Relaxed structures from a DFT study of randomly placed Si vacancies in TiSi2 (Cmcm); 6.1 per 100 lattice sites, or 9% of the Si sites

They can include metastable forms, forms that only their symmetry keeps from distorting, and reference structures, such as a clean host or a free molecule. Many lattices were held, and may come from another functional. Learned potentials proposed many of the starting structures, and made any amorphous part.

A periodic cell (120 Si and 66 Ti atoms), relaxed in PBEsol with the lattice free:
186
Lattice="1.758 -6.6339 -10.5676 14.0601 -0.0023 3.5233 -0.0002 -13.285 7.056" pbc="T T T"
Ti 1.782 -7.97 -9.651
Si 1.738 -9.934 -7.935
Si 5.323 -9.941 -7.882
Si 3.531 -7.405 -7.919
Si 7.018 -7.392 -7.942
Ti 1.733 -5.3 -7.943
Si 14.062 -6.05 -6.301
Si 1.742 -12.506 -6.191
Si 5.257 -12.505 -6.151
Si 3.508 -9.967 -6.158
Ti 1.755 -7.985 -6.163
Ti 8.788 -7.969 -6.21
Si 3.514 -5.795 -6.158
Si 7.143 -9.982 -6.122
Si 10.482 -9.982 -6.142
Ti 5.271 -7.988 -6.14
Ti 12.29 -7.974 -6.126
Si 10.522 -5.891 -6.147
Si 7.041 -5.846 -6.137
Si 3.532 -16.566 -4.384
Si 5.257 -14.177 -4.371
Si 1.753 -14.075 -4.389
Si 8.791 -14.143 -4.409
Ti 6.987 -11.981 -4.392
Ti 10.621 -11.986 -4.421
Ti 3.487 -11.938 -4.383
Ti 14.029 -11.915 -4.418
Si 5.291 -9.95 -4.396
Si 12.292 -9.951 -4.424
Si 1.748 -9.949 -4.377
Si 10.501 -7.568 -4.396
Si 7.075 -7.517 -4.382
Si 3.497 -7.39 -4.384
Si 14.056 -7.422 -4.403
Ti 1.751 -5.281 -4.445
Ti 5.306 -5.29 -4.37
Ti 8.768 -5.291 -4.376
Ti 12.316 -5.296 -4.426
Si 3.453 -3.29 -4.311
Si 8.801 -12.413 -2.68
Si 7.096 -9.956 -2.689
Si 10.484 -9.983 -2.709
Ti 5.246 -7.984 -2.669
Si 10.558 -5.857 -2.671
Si 3.555 -19.045 -2.63
Si 6.985 -18.983 -2.628
Si 1.763 -16.597 -2.616
Si 8.767 -16.597 -2.65
Ti 3.464 -14.597 -2.647
Ti 7.055 -14.588 -2.623
Ti 10.556 -14.601 -2.611
Ti 14.033 -14.608 -2.567
Si 5.268 -12.497 -2.632
Si 12.314 -12.489 -2.617
Si 3.508 -9.964 -2.614
Si 14.047 -9.973 -2.631
Ti 1.755 -7.984 -2.625
Ti 8.808 -7.985 -2.608
Ti 12.303 -7.991 -2.628
Si 14.04 -5.8 -2.639
Si 3.464 -5.722 -2.64
Si 5.311 -3.317 -2.596
Si 8.789 -3.303 -2.639
Si 1.708 -12.662 -2.518
Si 7.05 -6.055 -2.507
Si 3.435 -3.293 -0.957
Ti 8.803 -18.561 -0.875
Ti 12.267 -18.579 -0.863
Si 3.567 -16.559 -0.928
Si 6.955 -16.577 -0.916
Si 10.583 -16.566 -0.901
Si 14.035 -16.601 -0.89
Si 5.22 -14.15 -0.894
Si 8.79 -14.045 -0.868
Ti 7.051 -11.954 -0.861
Ti 3.531 -11.918 -0.881
Ti 10.506 -11.922 -0.872
Ti 14.1 -11.919 -0.875
Si 12.255 -9.977 -0.865
Si 5.353 -9.905 -0.912
Si 8.778 -9.925 -0.886
Si 3.55 -7.398 -0.892
Si 10.515 -7.41 -0.864
Si 14.063 -7.392 -0.86
Ti 5.242 -5.282 -0.881
Ti 8.848 -5.27 -0.891
Si 1.726 -0.827 -0.885
Ti 5.273 -18.57 -0.824
Si 1.721 -9.975 -0.833
Ti 1.747 -5.296 -0.829
Ti 12.273 -5.282 -0.849
Si 7.102 -3.33 -0.812
Si 10.491 -3.271 -0.82
Si 14.137 -3.268 -0.816
Si 12.302 -13.859 -0.728
Si 1.795 -16.567 0.84
Si 1.764 -12.703 0.769
Si 7.047 -6.004 0.771
Si 5.258 -3.336 0.835
Si 5.241 -16.606 0.935
Si 8.76 -16.589 0.872
Si 12.302 -16.604 0.897
Ti 14.057 -14.651 0.878
Ti 3.557 -14.622 0.929
Ti 7.011 -14.627 0.865
Ti 10.548 -14.643 0.888
Si 5.276 -12.48 0.868
Si 3.561 -9.969 0.895
Si 10.513 -9.974 0.943
Si 14.027 -9.99 0.888
Si 7.051 -9.947 0.894
Ti 1.76 -7.984 0.875
Ti 5.279 -7.975 0.898
Ti 8.79 -7.984 0.878
Ti 12.299 -7.969 0.863
Si 3.509 -5.823 0.894
Si 14.109 -5.717 0.88
Si 1.766 -3.313 0.875
Si 12.29 -3.275 0.911
Ti 3.51 -1.351 0.887
Ti 7.006 -1.328 0.891
Ti 10.587 -1.295 0.854
Si 8.833 -12.643 0.991
Si 10.54 -5.976 1.003
Si 12.309 -13.905 2.575
Ti 3.499 -11.941 2.63
Ti 7.032 -11.919 2.602
Si 1.743 -9.971 2.626
Si 12.276 -9.919 2.64
Si 3.512 -7.455 2.633
Si 14.03 -7.407 2.619
Ti 5.293 -5.31 2.624
Ti 12.345 -5.278 2.635
Si 7.075 -3.326 2.578
Si 10.46 -3.288 2.617
Si 14.116 -3.251 2.587
Si 8.843 -0.881 2.623
Si 7.057 -16.555 2.664
Si 10.531 -16.566 2.65
Si 14.064 -16.57 2.654
Si 1.762 -14.175 2.652
Si 5.335 -14.045 2.663
Ti 10.565 -11.943 2.669
Ti 14.038 -11.913 2.654
Si 5.351 -9.933 2.704
Si 8.793 -9.942 2.732
Si 7.066 -7.444 2.668
Ti 1.757 -5.285 2.651
Ti 8.745 -5.313 2.664
Si 8.764 -12.628 4.324
Si 10.566 -6.054 4.274
Si 12.292 -3.287 4.291
Ti 3.566 -14.583 4.413
Ti 7.009 -14.619 4.444
Ti 10.584 -14.604 4.4
Ti 14.014 -14.62 4.397
Si 1.765 -12.502 4.398
Si 5.309 -12.366 4.404
Si 12.305 -12.399 4.426
Si 3.537 -9.97 4.421
Ti 1.758 -7.992 4.39
Ti 8.796 -7.952 4.429
Ti 12.313 -7.983 4.377
Ti 5.252 -7.95 4.401
Si 14.05 -5.878 4.44
Si 7.021 -5.778 4.447
Si 12.304 -16.597 4.474
Si 10.581 -9.961 4.452
Si 13.987 -9.982 4.466
Ti 3.501 -11.939 6.135
Si 8.739 -9.944 6.114
Si 8.782 -14.154 6.175
Si 12.303 -14.062 6.165
Si 5.27 -14.009 6.19
Ti 7.059 -11.951 6.203
Ti 10.499 -11.978 6.16
Ti 14.105 -11.988 6.156
Ti 0.023 -11.934 6.174
Si 5.289 -9.936 6.158
Si 14.003 -7.578 6.175
Si 10.592 -7.515 6.163
Si 10.583 -9.977 7.834
Ti 14.021 -14.565 7.917
Si 8.785 -12.506 7.94
Si 14.022 -9.99 7.91
Si 12.297 -12.546 7.988

A periodic cell (120 Si and 66 Ti atoms), relaxed in PBEsol with the lattice free:
186
Lattice="-8.7941 6.6385 7.0619 3.5208 13.2812 -3.5312 -10.5478 -0.0016 -10.5849" pbc="T T T"
Ti -7.028 11.951 -13.261
Ti -8.836 7.917 -11.479
Si -8.727 12.331 -11.456
Si -5.313 12.362 -11.466
Si -8.709 9.94 -9.826
Si -5.34 9.943 -9.756
Si -10.542 3.317 -9.733
Ti -8.769 5.315 -9.689
Si -10.551 7.42 -9.707
Si -7.028 7.528 -9.711
Ti -10.551 11.92 -9.716
Ti -3.519 11.925 -9.698
Si -12.288 14.036 -9.731
Si -8.783 14.028 -9.734
Si -5.269 14.029 -9.713
Si -10.567 16.58 -9.708
Ti -7.005 11.944 -9.633
Si -12.315 3.318 -7.953
Ti -12.313 7.986 -7.956
Ti -8.811 7.98 -7.959
Ti -5.245 7.971 -7.965
Si -14.042 9.969 -7.959
Si -10.494 9.951 -8.004
Ti -14.009 14.595 -7.958
Ti -7.047 14.639 -7.962
Ti -10.542 1.363 -7.937
Si -8.777 3.344 -7.945
Si -10.551 5.82 -7.941
Si -6.995 9.934 -7.895
Si -3.555 9.967 -7.937
Si -1.77 12.447 -7.948
Si -12.287 12.47 -7.939
Si -8.797 12.462 -7.938
Ti -10.538 14.627 -7.947
Si -12.381 16.608 -7.901
Si -7.028 6.091 -7.804
Si -5.265 12.688 -7.789
Si -10.551 3.294 -6.174
Si -7.032 3.33 -6.169
Ti -15.817 5.298 -6.184
Ti -12.306 5.283 -6.177
Ti -8.821 5.277 -6.169
Ti -5.239 5.289 -6.169
Si -14.046 7.445 -6.168
Si -10.513 7.422 -6.177
Si -12.284 9.942 -6.187
Si -8.77 9.889 -6.168
Si -15.859 9.969 -6.215
Ti -14.065 11.941 -6.173
Ti -10.536 11.915 -6.17
Ti -7.068 11.914 -6.17
Ti -3.491 11.891 -6.179
Ti -0.013 11.979 -6.19
Si -12.282 14.081 -6.176
Si -8.747 14.078 -6.175
Si -15.809 14.285 -6.173
Si -14.244 16.575 -6.157
Si -10.554 16.603 -6.17
Si -7.006 16.59 -6.159
Ti -12.293 18.572 -6.173
Si -3.552 7.46 -6.149
Si -5.247 9.916 -6.122
Si -1.776 9.938 -6.079
Si -1.818 14.01 -6.147
Si -7.042 6.059 -4.559
Si -17.621 9.988 -4.465
Si 1.791 12.384 -4.466
Si -5.269 12.641 -4.526
Ti -7.014 1.344 -4.431
Si -12.31 3.321 -4.407
Si -8.785 3.303 -4.39
Si -5.271 3.329 -4.403
Si -17.608 5.809 -4.44
Si -14.069 5.836 -4.414
Si -10.555 5.834 -4.386
Si -3.494 5.766 -4.382
Ti -1.775 7.946 -4.419
Ti -15.818 8 -4.411
Ti -12.279 7.988 -4.392
Ti -8.847 7.99 -4.354
Ti -5.234 7.97 -4.363
Si -7.007 9.934 -4.415
Si 0.048 9.945 -4.373
Si -14.05 9.981 -4.402
Si -10.543 9.956 -4.392
Si -1.772 12.307 -4.385
Si -15.811 12.549 -4.421
Si -12.298 12.48 -4.401
Si -8.795 12.467 -4.405
Ti -14.014 14.588 -4.403
Ti -10.531 14.64 -4.417
Ti -7.05 14.631 -4.377
Ti -3.501 14.64 -4.386
Si -12.368 16.602 -4.439
Si -8.767 16.658 -4.401
Si -3.474 3.322 -2.678
Ti -12.334 5.286 -2.668
Ti -8.725 5.303 -2.687
Ti -5.353 5.312 -2.68
Si -7.033 7.465 -2.673
Si -0.04 7.452 -2.666
Si 1.907 9.934 -2.705
Si -15.841 9.976 -2.663
Si -5.247 9.952 -2.652
Ti -7.01 11.936 -2.673
Si -1.767 14.026 -2.656
Si -5.282 14.09 -2.661
Si -7.056 3.286 -2.642
Ti -1.771 5.302 -2.647
Si -3.504 7.311 -2.562
Si -17.586 7.377 -2.634
Si -14.076 7.437 -2.648
Si -12.268 9.943 -2.59
Si -8.795 9.949 -2.609
Ti -14.083 11.946 -2.625
Ti -10.545 11.939 -2.643
Ti -3.588 11.957 -2.639
Ti 0.023 11.954 -2.643
Si 1.783 13.992 -2.648
Si -12.285 14.1 -2.645
Si -8.797 14.061 -2.628
Si -10.52 16.598 -2.6
Si -7.04 16.633 -2.629
Si -3.548 16.601 -2.626
Ti -8.795 18.601 -2.619
Si -10.556 7.218 -2.495
Si 0.04 9.933 -1.016
Si -3.466 9.955 -0.961
Ti -3.555 1.285 -0.865
Si -8.813 3.346 -0.89
Si -1.73 3.33 -0.939
Si -5.249 3.359 -0.911
Si -14.039 5.845 -0.872
Si -0.045 5.783 -0.907
Si -7.048 5.901 -0.861
Ti -15.824 7.991 -0.88
Ti -12.357 7.988 -0.878
Ti -8.763 8.005 -0.899
Ti -5.316 7.989 -0.875
Ti -1.728 7.984 -0.862
Si -7.035 9.993 -0.866
Si -8.774 12.419 -0.853
Si -1.773 12.373 -0.912
Si -12.304 12.493 -0.882
Ti -10.558 14.618 -0.871
Ti -7.039 14.628 -0.9
Ti -3.492 14.61 -0.899
Ti -0.005 14.616 -0.901
Si -1.793 16.614 -0.869
Si -10.492 9.945 -0.778
Si -14.042 9.989 -0.841
Si -5.28 12.537 -0.847
Si -8.773 16.61 -0.769
Si -5.344 16.631 -0.811
Si -3.514 7.218 0.737
Si -3.506 3.321 0.819
Si -10.546 7.341 0.811
Si -1.743 9.935 0.822
Ti -5.236 18.642 0.833
Ti -8.776 5.306 0.895
Ti -5.309 5.292 0.892
Ti -1.748 5.278 0.906
Si -14.082 7.449 0.894
Si -7.057 7.57 0.901
Si -5.277 9.956 0.883
Ti -10.587 11.966 0.865
Ti -6.986 11.961 0.897
Ti -3.522 11.952 0.895
Si -8.785 14.104 0.897
Si -5.291 14.263 0.893
Si -3.607 16.597 0.944
Si -12.207 9.927 0.973
Si -7.028 5.918 2.638
Si -3.516 5.851 2.634
Ti -8.821 8.025 2.628
Ti -5.214 7.986 2.632
Si -7.091 9.969 2.634
Si -8.808 12.363 2.649
Si -10.546 5.842 2.673
Ti -12.336 7.953 2.671
Si -5.262 12.572 2.655
Ti -7.077 14.546 2.669
Si -7.061 7.545 4.405
Si -10.537 7.563 4.425
Ti -7 11.984 4.425
Ti -8.796 8.003 6.201

A periodic cell (120 Si and 66 Ti atoms), relaxed in PBEsol with the lattice free:
186
Lattice="10.5562 0.0095 7.0572 -3.5219 -13.2925 3.5151 8.7884 -6.6515 -10.5824" pbc="T T T"
Ti 8.797 -8.012 -9.718
Ti 7.016 -11.935 -7.935
Si 8.774 -9.931 -7.896
Si 7.087 -7.423 -7.934
Ti 5.257 -7.948 -6.28
Si 10.508 -5.954 -6.269
Si 5.257 -16.623 -6.158
Ti 7.028 -14.624 -6.174
Si 8.79 -12.509 -6.185
Si 10.548 -9.949 -6.176
Si 8.813 -16.632 -6.083
Si 5.278 -12.434 -6.133
Si 6.944 -9.948 -6.075
Ti 8.755 -7.997 -6.142
Ti 12.349 -7.973 -6.123
Si 7.06 -5.952 -6.07
Ti 5.242 -18.603 -4.478
Ti 10.516 -11.929 -4.453
Ti 8.743 -18.632 -4.441
Si 6.969 -16.638 -4.359
Si 5.258 -14.156 -4.403
Si 8.856 -14.18 -4.426
Ti 3.462 -11.987 -4.415
Ti 7.095 -11.992 -4.397
Ti 14.107 -11.933 -4.447
Si 12.319 -10.01 -4.398
Si 8.762 -9.947 -4.403
Si 15.819 -9.946 -4.405
Si 3.576 -7.504 -4.42
Si 10.518 -7.44 -4.437
Ti 5.232 -5.314 -4.446
Ti 8.862 -5.327 -4.388
Ti 12.247 -5.307 -4.444
Si 3.57 -16.618 -4.329
Si 14.073 -7.212 -4.274
Si 10.539 -19.069 -2.652
Si 8.832 -16.642 -2.721
Si 12.258 -16.563 -2.716
Ti 3.475 -14.627 -2.654
Ti 7.072 -14.607 -2.673
Si 5.274 -12.456 -2.675
Si 3.589 -9.987 -2.734
Si 14.055 -9.986 -2.652
Si 17.644 -9.969 -2.684
Si 6.958 -9.931 -2.746
Ti 12.264 -8.008 -2.665
Si 17.531 -5.824 -2.651
Si 5.328 -3.371 -2.676
Si 1.72 -16.651 -2.621
Ti 10.499 -14.667 -2.584
Ti 14.113 -14.646 -2.637
Si 8.846 -12.522 -2.647
Si 15.796 -12.476 -2.646
Si 10.575 -10.026 -2.648
Ti 5.233 -7.987 -2.583
Ti 8.842 -8.017 -2.637
Ti 15.879 -8.013 -2.638
Si 10.57 -5.862 -2.634
Si 3.514 -5.802 -2.649
Si 14.058 -7.215 -1.056
Si 3.569 -16.669 -0.956
Si 6.973 -16.632 -1.044
Si 12.308 -13.893 -1.046
Si 7.049 -7.246 -1.034
Si 3.432 -3.283 -0.951
Ti 12.326 -18.578 -0.915
Si 10.551 -16.638 -0.888
Si 14.032 -16.574 -0.92
Si 5.27 -14.166 -0.924
Si 1.759 -14.133 -0.891
Si 8.771 -14.13 -0.874
Si 15.831 -14.066 -0.869
Ti 3.519 -11.948 -0.888
Ti 7.037 -11.949 -0.9
Ti 10.531 -11.926 -0.864
Ti 14.091 -11.935 -0.866
Si 1.789 -9.966 -0.919
Si 5.27 -9.953 -0.913
Si 8.751 -9.953 -0.933
Si 12.355 -9.971 -0.873
Si 15.831 -9.943 -0.883
Si 10.556 -7.466 -0.871
Si 3.49 -7.433 -0.884
Ti 5.253 -5.296 -0.865
Ti 8.824 -5.279 -0.88
Ti 12.28 -5.282 -0.865
Si 7.051 -3.335 -0.893
Si 10.552 -3.31 -0.895
Ti 1.772 -5.315 -0.837
Ti 15.863 -5.289 -0.839
Si 5.263 -16.654 0.83
Si 8.768 -16.657 0.82
Ti 10.565 -14.636 0.844
Ti 14.044 -14.619 0.85
Ti 5.294 -7.992 0.843
Si 5.221 -3.328 0.846
Si 12.323 -16.645 0.907
Ti 0.076 -14.636 0.869
Ti 3.502 -14.639 0.88
Ti 7.017 -14.643 0.881
Si 1.755 -12.486 0.865
Si 5.277 -12.52 0.855
Si 8.783 -12.485 0.875
Si 12.305 -12.481 0.851
Si 0.025 -10.003 0.919
Si 3.513 -9.978 0.899
Si 6.998 -9.974 0.897
Si 10.538 -9.963 0.857
Si 14.159 -9.959 0.941
Ti 1.75 -8.012 0.883
Ti 8.777 -7.991 0.861
Ti 12.34 -7.994 0.861
Si 14.062 -5.865 0.856
Si -0.004 -5.811 0.895
Si 3.511 -5.846 0.909
Si 7.031 -5.829 0.856
Si 10.55 -5.83 0.878
Si 1.758 -3.279 0.888
Si 8.828 -3.321 0.912
Si 12.318 -3.336 0.894
Ti 3.505 -1.339 0.879
Si 10.536 -16.646 2.587
Si 8.797 -14.114 2.623
Si 12.297 -14.096 2.63
Ti -0.019 -11.951 2.642
Ti 3.513 -11.945 2.609
Ti 7.041 -11.943 2.644
Ti 10.55 -11.929 2.637
Si 8.789 -9.952 2.637
Si 12.325 -9.952 2.629
Si -0.021 -7.471 2.625
Si 7.05 -7.448 2.619
Si 10.561 -7.409 2.65
Ti 8.788 -5.285 2.637
Ti 12.331 -5.314 2.609
Si 7.017 -3.3 2.64
Si 5.244 -0.734 2.636
Si 5.259 -14.059 2.666
Si 1.735 -14.03 2.666
Si -1.745 -9.99 2.675
Si 1.805 -9.966 2.735
Si 5.217 -9.947 2.706
Si 3.53 -7.535 2.673
Ti 1.784 -5.315 2.673
Ti 5.255 -5.297 2.656
Si 3.496 -3.275 2.659
Si 10.634 -3.306 2.722
Si 14.008 -3.315 2.736
Ti 3.487 -14.644 4.403
Ti 7.036 -14.638 4.404
Ti 10.548 -14.649 4.394
Si -1.779 -12.779 4.371
Si 8.794 -12.542 4.416
Si 12.289 -12.495 4.419
Si 5.241 -12.374 4.408
Si 1.775 -12.323 4.407
Si 7.025 -9.98 4.426
Si 10.552 -9.978 4.419
Ti 1.714 -7.981 4.355
Ti 5.359 -7.972 4.377
Ti 8.785 -7.995 4.411
Ti 12.316 -8.002 4.398
Si 7.05 -5.839 4.392
Si 10.595 -5.741 4.408
Si 5.273 -3.321 4.417
Si 8.805 -3.308 4.407
Ti 7.011 -1.332 4.428
Ti 10.478 -1.32 4.383
Si 3.53 -6.092 4.562
Si 5.248 -14.046 6.143
Si 5.182 -9.907 6.109
Si 10.661 -3.269 6.107
Si 8.8 -14.174 6.217
Ti 7.064 -11.955 6.181
Ti 10.523 -11.95 6.19
Ti 3.524 -11.928 6.187
Si 8.805 -9.978 6.201
Si 7.019 -7.436 6.168
Si 10.554 -7.388 6.161
Ti 8.783 -5.281 6.168
Si 8.821 -0.776 6.168
Si 5.269 -12.452 7.923
Si 7.017 -9.987 7.92
Ti 8.78 -7.985 7.923
Si 8.782 -12.783 8.116
Ti 7.004 -11.91 9.717
